Relaxed surfaces of YB2Ru3 (P6/mmm)

Miller indices refer to the conventional cell with roughly a = 5.5 Å, c = 3.0 Å. A slab's termination, or an adsorbate's site, needn't be the most stable one. Unless it was free, the lattice is the bulk crystal's, which may come from another functional.

A (10-10) slab (6 B, 9 Ru and 3 Y atoms), relaxed in r2SCAN+rVV10 with the first 6 atoms held:
18
Lattice="3.0087 0 0 0 5.4672 0 0 0 27.9259" pbc="T T F"
B 0 0 12.385
Ru 1.504 1.367 13.174
Ru 1.504 4.1 13.174
B 0 2.734 13.963
Y 0 0 15.541
Ru 1.504 2.734 15.541
B 0 2.734 8.141
Ru 1.504 1.343 8.413
Ru 1.504 4.125 8.413
B 0 0 9.244
Ru 1.504 0 10.796
Y 0 2.734 10.833
B 0 2.734 17.123
Ru 1.504 1.326 17.889
Ru 1.504 4.141 17.889
B 0 0 18.914
Y 0 2.734 19.904
Ru 1.504 0 20.337

A (11-20) slab (10 B, 15 Ru and 5 Y atoms), relaxed in r2SCAN+rVV10:
30
Lattice="3.0087 0 0 0 9.4694 0 0 0 28.9679" pbc="T T F"
Ru 1.504 7.246 7.681
B 0 6.55 8.85
Ru 1.504 4.802 8.949
B 0 3.452 9.336
Y 0 9.32 9.337
Ru 1.504 2.357 10.3
Ru 1.504 6.973 10.429
B 0 1.524 11.709
Y 0 4.682 11.791
B 0 7.82 11.754
Ru 1.504 9.421 11.799
Ru 1.504 2.332 13.084
Ru 1.504 7.041 13.12
B 0 3.065 14.484
Ru 1.504 4.669 14.484
B 0 6.238 14.484
Y 0 9.441 14.484
Ru 1.504 7.041 15.848
Ru 1.504 2.332 15.884
Y 0 4.682 17.177
B 0 7.82 17.214
Ru 1.504 9.421 17.169
B 0 1.524 17.259
Ru 1.504 6.973 18.539
Ru 1.504 2.357 18.668
B 0 3.452 19.632
Y 0 9.32 19.631
Ru 1.504 4.802 20.019
B 0 6.55 20.118
Ru 1.504 7.246 21.286

A (11-21) slab (24 B, 36 Ru and 12 Y atoms), relaxed in r2SCAN+rVV10:
72
Lattice="8.1301 0 0 0 9.4694 0 0 0 27.4393" pbc="T T F"
Ru 7.688 0 7.902
B 4.681 2.898 8.648
B 4.681 6.571 8.648
Y 4.162 0 8.652
B 0.617 1.674 8.659
Y 8.065 4.735 8.688
B 0.617 7.796 8.659
Ru 6.617 2.177 8.783
Ru 2.649 2.515 8.8
Ru 2.649 6.954 8.8
Ru 6.617 7.292 8.783
Ru 5.415 4.735 9.445
Ru 1.574 0 9.593
B 6.669 3.176 10.636
B 6.669 6.294 10.636
Y 6.603 0 10.732
B 2.626 1.612 10.663
Ru 0.594 2.364 10.69
Ru 4.69 2.387 10.741
Y 2.494 4.735 10.707
Ru 0.594 7.105 10.69
Ru 4.69 7.083 10.741
B 2.626 7.857 10.663
Ru 3.746 0 11.691
Ru 7.814 4.735 11.718
Y 0.862 0 12.607
Y 4.879 4.735 12.62
B 4.85 1.557 12.721
Ru 2.818 2.355 12.722
Ru 6.889 2.381 12.697
B 0.783 3.136 12.72
B 0.783 6.333 12.72
Ru 2.818 7.115 12.722
Ru 6.889 7.088 12.697
B 4.85 7.913 12.721
Ru 5.978 0 13.731
Ru 1.869 4.735 13.708
B 7.064 1.599 14.719
Ru 0.957 2.354 14.743
Ru 5.028 2.38 14.717
B 2.996 3.178 14.718
B 2.996 6.292 14.718
Ru 0.957 7.116 14.743
Ru 5.028 7.089 14.717
B 7.064 7.871 14.719
Y 2.967 0 14.819
Y 6.984 4.735 14.832
Ru 0.032 0 15.721
Ru 4.101 4.735 15.748
Y 5.352 0 16.732
Ru 3.157 2.348 16.698
Ru 7.252 2.371 16.749
Y 1.244 4.735 16.707
Ru 3.157 7.121 16.698
Ru 7.252 7.099 16.749
B 1.177 1.559 16.804
B 5.22 3.122 16.777
B 5.22 6.347 16.777
B 1.177 7.91 16.804
Ru 6.272 4.735 17.847
Ru 2.432 0 17.994
Ru 5.197 2.219 18.64
Ru 5.197 7.25 18.64
Ru 1.229 2.558 18.656
Ru 1.229 6.912 18.656
Y 7.911 0 18.751
B 3.165 1.836 18.791
B 7.229 3.061 18.78
Y 3.684 4.735 18.787
B 7.229 6.408 18.78
B 3.165 7.633 18.791
Ru 0.158 4.735 19.537

A (20-21) slab (24 B, 36 Ru and 12 Y atoms), relaxed in r2SCAN+rVV10:
72
Lattice="8.1301 0 0 -3.6765 10.2977 0 0 0 26.4628" pbc="T T F"
Y 3.951 10.115 7.846
B 2.297 3.912 8.399
B 0.602 8.736 8.375
Ru 0.457 2.96 8.63
Ru 3.516 5.629 8.648
Ru 5.128 0.427 8.722
Ru 4.373 2.973 8.703
Ru -1.43 8.364 8.651
B 6.382 2.232 8.83
B 4.682 7.527 8.8
Ru 2.5 7.97 8.775
Y 0.108 5.828 9.346
Y 2.075 0.794 9.594
B 2.592 9.617 10.142
B 4.458 4.511 10.164
Ru 6.482 3.752 10.332
Ru 5.555 6.38 10.373
Ru 7.382 1.197 10.458
Ru 2.469 3.757 10.492
Ru 0.6 8.939 10.52
Ru 4.64 8.907 10.492
B 0.409 3.034 10.682
B -1.447 8.214 10.702
Y 4.424 1.61 11.424
Y 2.525 6.652 11.402
B -1.453 5.271 11.941
B 0.375 0.156 11.998
Ru 0.572 4.583 12.24
Ru 1.514 1.989 12.287
Ru 4.687 4.584 12.312
Ru -0.347 7.104 12.251
Ru -1.265 9.72 12.294
Ru 2.816 9.713 12.301
B 2.616 3.849 12.648
B 0.753 8.958 12.654
Y 6.71 2.433 13.22
Y 4.813 7.486 13.242
B 2.64 0.961 13.809
B 0.776 6.07 13.815
Ru 0.576 0.206 14.162
Ru 4.657 0.198 14.168
Ru 3.74 2.814 14.212
Ru -1.295 5.335 14.151
Ru 2.821 5.336 14.223
Ru 1.878 7.93 14.176
B 4.845 4.648 14.522
B 3.017 9.763 14.465
Y -1.031 8.308 15.039
Y 0.868 3.267 15.06
B 4.839 1.705 15.761
B 2.984 6.885 15.781
Ru 2.793 0.98 15.943
Ru 6.883 1.012 15.971
Ru 0.924 6.162 15.971
Ru 4.141 8.722 16.005
Ru 5.968 3.539 16.09
Ru 5.041 6.167 16.131
B 0.8 0.302 16.321
B -1.065 5.407 16.299
Y 1.318 9.125 16.869
Y 3.284 4.091 17.116
B 5.141 7.687 17.633
Ru 0.892 1.949 17.688
B 6.841 2.392 17.663
Ru -1.735 9.492 17.741
Ru 4.822 1.555 17.812
Ru -0.123 4.29 17.815
Ru -0.98 6.946 17.759
Ru 2.936 6.959 17.833
B 2.791 1.182 18.088
B 1.096 6.007 18.064
Y 3.896 10.102 18.617

A (10-11) slab (20 B, 30 Ru and 10 Y atoms), relaxed in r2SCAN+rVV10:
60
Lattice="6.2404 0 0 1.4506 9.8294 0 0 0 27.9968" pbc="T T F"
Ru 3.714 7.715 7.877
B 5.363 8.748 8.218
B 1.736 3.915 8.271
Y 5.261 5.321 8.705
Y 1.188 0.489 8.776
Ru 2.286 5.7 8.95
Ru 7.195 7.997 8.998
Ru 4.534 0.759 9.056
Ru 3.404 3.062 9.115
B 5.412 2.615 9.72
B 2.965 7.619 9.763
Ru 1.058 3.437 10.183
Ru 4.883 8.389 10.279
B 2.947 4.509 10.574
B 6.75 9.38 10.6
Ru 4.863 3.889 11.435
Y 6.724 6.271 11.419
Y 2.825 1.28 11.479
Ru 6.037 1.421 11.451
Ru 3.662 6.334 11.466
Ru 2.409 8.766 11.496
B 0.51 3.283 12.301
B 4.342 8.214 12.34
Ru 2.452 4.228 12.717
Ru 6.283 9.137 12.746
B 4.374 5.144 13.139
B 0.49 0.27 13.168
Ru 1.232 2.121 13.998
Y 4.352 2.121 13.998
Ru 6.299 4.594 13.964
Y 1.957 7.035 13.998
Ru 5.077 7.035 13.998
Ru 3.855 9.476 14.033
B 1.973 3.971 14.828
B 5.78 8.926 14.858
Ru 0.012 0.013 15.279
Ru 3.871 4.934 15.251
B 1.953 0.958 15.695
B 5.812 5.857 15.657
Ru 2.667 2.82 16.546
Y 5.878 2.961 16.518
Ru 1.505 5.305 16.5
Ru 6.492 7.737 16.531
Ru 3.84 0.353 16.562
Y 3.43 7.8 16.578
B 3.404 4.69 17.397
B 7.208 9.561 17.423
Ru 5.271 5.682 17.718
Ru 1.405 0.804 17.814
B 7.189 6.452 18.234
B 3.291 1.626 18.277
Ru 5.3 1.179 18.881
Ru 4.169 3.482 18.941
Ru 2.959 6.074 18.999
Ru 1.628 8.371 19.047
Y 1.275 3.753 19.221
Y 4.893 8.75 19.292
B 0.728 0.327 19.726
B 4.791 5.323 19.778
Ru 6.441 6.355 20.12

A (21-30) slab (24 B, 36 Ru and 12 Y atoms), relaxed in r2SCAN+rVV10:
72
Lattice="6.0174 0 0 0 14.4648 0 0 0 26.0373" pbc="T T F"
Ru 1.503 12.213 7.749
Y 0.029 5.225 8.07
Ru 1.501 0.351 8.486
Ru 4.515 0.33 8.583
Ru 1.497 7.936 8.551
Ru 4.513 7.911 8.554
B 0.007 1.761 8.658
B 3.004 1.754 8.667
B 0.063 13.076 8.797
B 2.946 13.064 8.797
Ru 1.509 3.02 9.391
Ru 4.514 3.002 9.396
Y 0.016 10.348 9.752
Y 2.995 10.32 9.76
B 0.006 7.388 9.867
B 3 7.4 9.874
Ru 1.607 5.732 10.216
Ru 4.421 5.727 10.195
Ru 4.51 12.916 10.272
Ru 1.507 12.957 10.415
B 3.011 4.184 10.538
B 0 4.27 10.578
Y 0.008 1.008 11.255
Y 3.005 1.016 11.284
Ru 1.496 8.212 11.296
Ru 4.519 8.202 11.295
B 3.014 12.356 11.852
B 6.011 12.356 11.851
Ru 1.5 3.628 12.038
Ru 4.519 3.631 12.037
Ru 1.506 10.83 12.22
Ru 4.512 10.824 12.215
B 3.01 9.223 12.48
B 6.016 9.219 12.492
Y 6.016 6.15 12.855
Ru 4.513 13.42 12.984
Ru 1.505 13.443 13.053
Y 3.008 6.248 13.183
B 3.007 3.18 13.546
B 0.002 3.175 13.558
Ru 1.503 1.574 13.823
Ru 4.515 1.569 13.817
Ru 1.51 8.767 14
Ru 4.508 8.771 13.999
B 0.005 0.043 14.185
B 3.003 0.043 14.186
Ru 1.51 4.197 14.743
Ru 4.505 4.186 14.741
Y 3.017 11.39 14.782
Y 6.013 11.382 14.753
B 3.009 8.128 15.459
B 0.002 8.214 15.499
Ru 4.515 13.907 15.622
Ru 1.412 6.672 15.843
Ru 4.615 6.667 15.821
Ru 1.502 13.948 15.765
B 3.014 5.011 16.171
B 6.009 4.998 16.163
Y 3.024 2.05 16.285
Y 6.004 2.078 16.277
Ru 1.505 9.397 16.641
Ru 4.517 9.379 16.646
B 3.071 13.787 17.241
B 5.954 13.799 17.241
B 3.015 10.637 17.379
B 6.012 10.644 17.37
Ru 1.505 4.487 17.483
Ru 4.505 4.462 17.486
Ru 1.506 12.069 17.454
Ru 4.51 12.048 17.552
Y 3.038 7.173 17.967
Ru 4.512 0.186 18.288

A (21-31) slab (28 B, 42 Ru and 14 Y atoms), relaxed in r2SCAN+rVV10:
84
Lattice="6.2404 0 0 1.0126 16.2286 0 0 0 26.0663" pbc="T T F"
Ru 3.208 15.383 7.843
B 1.51 14.381 8.013
B 6.249 6.458 8.194
Ru 5.912 0.233 8.535
Y 2.803 3.696 8.508
Ru 6.025 4.451 8.465
Ru 6.244 8.495 8.488
Y 3.189 12.184 8.518
Ru 6.526 12.754 8.522
B 5.317 2.255 8.884
B 5.737 10.685 8.874
Ru 3.555 1.129 9.333
Ru 4.006 9.474 9.304
B 1.567 0.248 9.454
B 1.828 8.489 9.473
Ru 1.28 6.464 9.826
Ru 1.439 10.538 9.828
Ru 0.969 2.271 9.881
Y 4.238 6.286 9.981
Y 4.746 14.444 10.141
Ru 1.672 14.638 10.119
B 0.556 4.393 10.353
B 0.965 12.608 10.466
Ru 4.853 3.394 10.697
Ru 5.329 11.564 10.776
B 2.95 2.385 10.963
B 3.363 10.603 10.962
Ru 2.441 4.466 11.378
Y 5.896 8.504 11.443
Ru 2.753 8.575 11.422
Ru 2.903 12.631 11.55
Y 5.275 0.386 11.647
Ru 2.16 0.474 11.591
B 1.98 6.556 11.926
Ru 6.293 5.584 12.136
B 2.452 14.702 12.114
Ru 6.763 13.68 12.332
B 4.381 4.547 12.454
B 4.834 12.71 12.572
Ru 3.911 6.653 12.918
Y 0.506 2.589 13.033
Ru 3.626 2.589 13.033
Y 1.013 10.703 13.033
Ru 4.133 10.703 13.033
Ru 4.355 14.754 13.148
B 3.431 8.697 13.494
B 2.872 0.631 13.612
Ru 1.503 7.726 13.734
Ru 1.972 15.823 13.93
B 5.814 6.704 13.952
B 6.285 14.851 14.14
Y 1.978 4.792 14.419
Ru 5.093 4.704 14.476
Ru 5.362 8.775 14.517
Ru 5.512 12.831 14.644
Y 2.369 12.902 14.624
Ru 4.812 0.712 14.689
B 4.303 2.793 15.104
B 4.902 10.803 15.105
Ru 2.936 9.842 15.29
Ru 2.4 1.784 15.37
B 1.06 8.798 15.6
B 0.456 0.785 15.714
Ru 6.593 6.769 15.948
Y 3.519 6.962 15.925
Y 4.028 15.121 16.086
Ru 6.284 2.907 16.186
Ru 6.826 10.868 16.238
Ru 6.986 14.943 16.241
B 5.686 4.93 16.612
B 6.438 12.917 16.594
Ru 3.698 4.049 16.733
Ru 4.259 11.932 16.763
B 1.936 2.923 17.183
B 2.529 10.721 17.192
Ru 1.341 4.945 17.532
Ru 1.739 8.652 17.544
Y 5.076 9.222 17.548
Ru 1.228 0.727 17.601
Y 4.45 1.482 17.559
Ru 2.022 12.911 17.578
B 2.017 14.949 17.872
B 0.516 7.025 18.054
Ru 5.057 6.023 18.223

A (30-31) slab (32 B, 48 Ru and 16 Y atoms), relaxed in r2SCAN+rVV10:
96
Lattice="10.5527 0 0 -2.8324 10.5611 0 0 0 26.481" pbc="T T F"
Ru -0.53 8.39 7.779
B 8.011 7.829 8.264
Ru 5.886 8.618 8.415
Y 2.048 0.646 8.506
Ru 7.889 0.615 8.482
Ru 7.092 3.415 8.48
B 5.154 4.595 8.46
Y 0.691 5.805 8.508
Ru 6.544 6.159 8.502
B 3.825 9.07 8.51
B 8.809 2.371 8.742
Ru 3.396 3.715 9.041
Ru 1.841 8.962 8.956
B 1.178 3.14 9.677
Ru -1.587 6.663 9.736
Y 5.038 1.315 9.755
Ru -0.188 1.413 9.778
Ru -0.855 3.969 9.752
B 7.705 4.946 9.76
Y 3.636 6.611 9.783
B -0.248 8.41 9.767
Ru -2.266 9.28 9.764
B 6.327 10.11 9.788
Ru 5.778 4.333 10.509
Ru 4.312 9.728 10.487
Ru 2.409 2.074 11.112
B 3.736 3.833 11.073
Ru 1.7 4.677 11.079
Ru 1.054 7.36 11.105
B 2.321 9.115 11.051
Ru 0.34 9.986 11.109
B 1.168 0.307 11.168
B -0.245 5.603 11.158
Y 7.629 2.074 11.257
Y 6.237 7.377 11.257
Ru 8.349 5.059 11.848
Ru 6.906 10.364 11.867
Ru 5.683 0.11 12.509
B 3.711 1.011 12.523
Ru 4.994 2.749 12.506
Ru 4.307 5.413 12.521
B 2.306 6.246 12.506
Y -1.633 8.033 12.476
Ru 3.564 8.022 12.502
Y -0.279 2.738 12.589
B 6.311 4.547 12.579
B 4.884 9.768 12.576
Ru 1.726 0.469 13.246
Ru 0.329 5.743 13.235
B 6.297 1.665 13.902
Y 2.334 3.474 13.892
B 4.892 7.005 13.905
Ru 8.301 0.799 13.96
Ru 7.614 3.463 13.975
B 8.897 5.2 13.958
Ru 6.925 6.101 13.972
Y 0.856 8.74 14.005
Ru 6.211 8.751 13.979
B 7.47 10.527 13.975
Ru 4.259 1.153 14.633
Ru 2.869 6.408 14.614
Y 4.979 4.138 15.224
Y 3.538 9.396 15.224
B 2.301 0.608 15.323
B 0.887 5.905 15.313
Ru 0.355 1.534 15.402
B 8.872 2.379 15.408
Ru -0.353 4.137 15.369
Ru -1.117 6.787 15.372
B 7.454 7.658 15.43
Ru -1.831 9.412 15.376
Ru 6.83 1.879 15.972
Ru 5.464 7.045 15.994
B 4.903 1.266 16.721
Ru 2.911 2.243 16.729
Ru 2.243 4.799 16.703
Y 7.57 4.897 16.726
B 3.448 6.662 16.693
Ru 1.488 7.493 16.717
B -0.529 8.363 16.714
Ru 0.81 10.11 16.745
Y 6.139 10.162 16.698
B 0.877 3.072 16.804
Ru 9.212 2.496 17.44
Ru 7.935 7.811 17.525
B 3.799 3.84 17.739
Ru 6.064 0.053 17.979
Y 1.364 0.406 17.973
B 7.454 1.616 18.021
Ru 5.516 2.796 18.001
Y 0.007 5.566 17.975
Ru 4.719 5.597 17.999
B 5.951 7.702 17.971
Ru 3.889 8.154 18.066
B 1.765 8.943 18.217
Ru -0.248 8.382 18.702
